Relaxed structures from a DFT study of C at the asymmetric 52.2° grain boundary (3 -4 0)/(2 -11 10) (Σ75) in CsCl-type NiAl

They can include metastable forms and reference structures, such as a clean host or a free molecule. Learned potentials proposed many of the starting structures, and made any amorphous part.

The guest in the perfect crystal (Al72CNi72), relaxed in r2SCAN:
145
Lattice="12.8071 0 0 6.4036 11.455 0 2.5614 -5.7275 11.5264" pbc="T T T"
Ni 6.375 0.021 0.024
Ni 12.782 8.579 0.019
Al 1.952 1.466 0.622
Al 8.335 4.284 0.638
Al 14.735 4.319 0.641
Al 8.359 7.132 0.619
Al 8.435 10.026 0.58
Al 8.328 1.425 0.66
Al 14.73 7.184 0.662
Al 14.678 10.033 0.669
Ni 3.858 0.03 1.284
Ni 10.262 -0.04 1.328
Ni 10.257 2.84 1.294
Ni 3.842 2.906 1.284
Ni 10.256 5.697 1.276
Ni 16.653 5.765 1.301
Ni 10.266 8.567 1.279
Ni 16.666 8.648 1.328
Al 18.948 10.031 1.732
Al 12.213 1.436 1.896
Al 5.739 1.482 1.922
Al 5.764 4.324 1.921
Al 12.171 4.279 1.915
Al 12.146 7.123 1.918
Al 5.808 7.166 1.899
Al 12.139 10.03 1.93
Ni 1.398 0.05 2.54
Ni 7.8 8.55 2.538
Ni 7.569 0.054 2.589
Ni 7.667 2.884 2.568
Ni 14.105 2.882 2.559
Ni 7.702 5.719 2.559
Ni 14.071 5.722 2.568
Ni 13.971 8.554 2.587
C 17.29 10.029 2.563
Al 3.23 -1.427 3.197
Al 9.56 1.438 3.227
Al 3.223 1.481 3.209
Al 9.605 4.279 3.206
Al 16.005 4.325 3.211
Al 9.63 7.121 3.204
Al 15.963 7.168 3.231
Al 9.228 -1.427 3.395
Ni 5.103 0.036 3.848
Ni 11.51 -0.045 3.798
Ni 11.523 2.838 3.825
Ni 11.527 5.698 3.842
Ni 17.919 5.764 3.832
Ni 11.51 8.574 3.842
Ni 17.914 8.644 3.799
Ni 5.113 2.907 3.851
Al 6.934 -1.422 4.546
Al 13.498 -1.429 4.458
Al 13.446 1.42 4.464
Al 7.01 1.471 4.507
Al 7.034 4.32 4.489
Al 13.441 4.284 4.485
Al 13.417 7.138 4.504
Al 7.041 7.179 4.466
Ni 2.587 0.025 5.107
Ni 8.949 2.873 5.144
Ni 15.363 2.887 5.13
Ni 8.96 5.719 5.128
Ni 15.352 5.73 5.146
Ni 8.994 8.582 5.103
Ni 8.878 0.045 5.21
Ni 15.281 8.554 5.214
Al 10.877 1.413 5.742
Al 4.471 -1.418 5.769
Al 10.841 -1.434 5.782
Al 4.477 1.467 5.776
Al 10.885 4.281 5.755
Al 17.285 4.323 5.772
Al 10.885 7.147 5.761
Al 17.278 7.181 5.755
Ni 6.388 -2.874 6.43
Ni 12.795 -2.846 6.381
Ni 6.383 0.035 6.438
Ni 12.8 -0.018 6.374
Ni 6.394 2.896 6.425
Ni 12.803 2.852 6.391
Ni 12.796 5.712 6.408
Ni 19.209 5.75 6.407
Al 14.733 -1.427 7.028
Al 14.725 1.434 7.04
Al 8.321 4.311 7.049
Al 8.323 7.178 7.029
Al 8.295 -1.426 7.08
Al 8.306 1.46 7.076
Al 14.721 4.294 7.063
Al 14.709 7.136 7.087
Ni 3.858 -2.852 7.659
Ni 10.227 -2.875 7.695
Ni 3.851 0.022 7.675
Ni 10.232 0.001 7.68
Ni 10.253 2.861 7.665
Ni 16.648 2.885 7.697
Ni 10.248 5.73 7.666
Ni 16.653 5.732 7.695
Al 5.758 -1.414 8.338
Al 12.164 -1.439 8.312
Al 12.173 1.415 8.301
Al 12.172 4.29 8.315
Al 18.574 4.315 8.341
Al 12.167 7.166 8.327
Al 18.57 7.166 8.326
Al 5.758 1.461 8.352
Ni 7.682 -2.854 8.986
Ni 14.084 -2.856 8.958
Ni 7.677 0.015 8.988
Ni 14.09 -0.009 8.956
Ni 7.699 2.876 8.973
Ni 14.079 2.854 8.978
Ni 14.073 5.728 8.994
Ni 7.704 5.751 8.958
Al 3.221 -4.26 9.566
Al 9.607 -4.301 9.623
Al 9.609 -1.434 9.604
Al 16.016 -1.418 9.59
Al 9.624 1.416 9.577
Al 16.013 1.442 9.613
Al 9.635 4.302 9.573
Al 16.005 4.303 9.625
Ni 11.528 -2.874 10.246
Ni 5.134 -2.836 10.245
Ni 11.536 -0.02 10.228
Ni 11.547 2.841 10.215
Ni 11.542 5.75 10.223
Ni 17.934 0.025 10.262
Ni 17.938 2.894 10.279
Ni 17.942 5.722 10.272
Al 7.045 -4.271 10.892
Al 13.46 -4.305 10.898
Al 7.046 -1.405 10.898
Al 13.452 -1.447 10.881
Al 13.453 1.409 10.877
Al 7.053 1.463 10.911
Al 13.459 4.295 10.884
Al 19.896 4.31 10.871
Ni 2.649 -5.678 11.439
Ni 9.053 2.831 11.443
Ni 15.385 -2.853 11.507
Ni 8.97 -2.843 11.525
Ni 8.981 0.003 11.509
Ni 15.375 -0.01 11.523
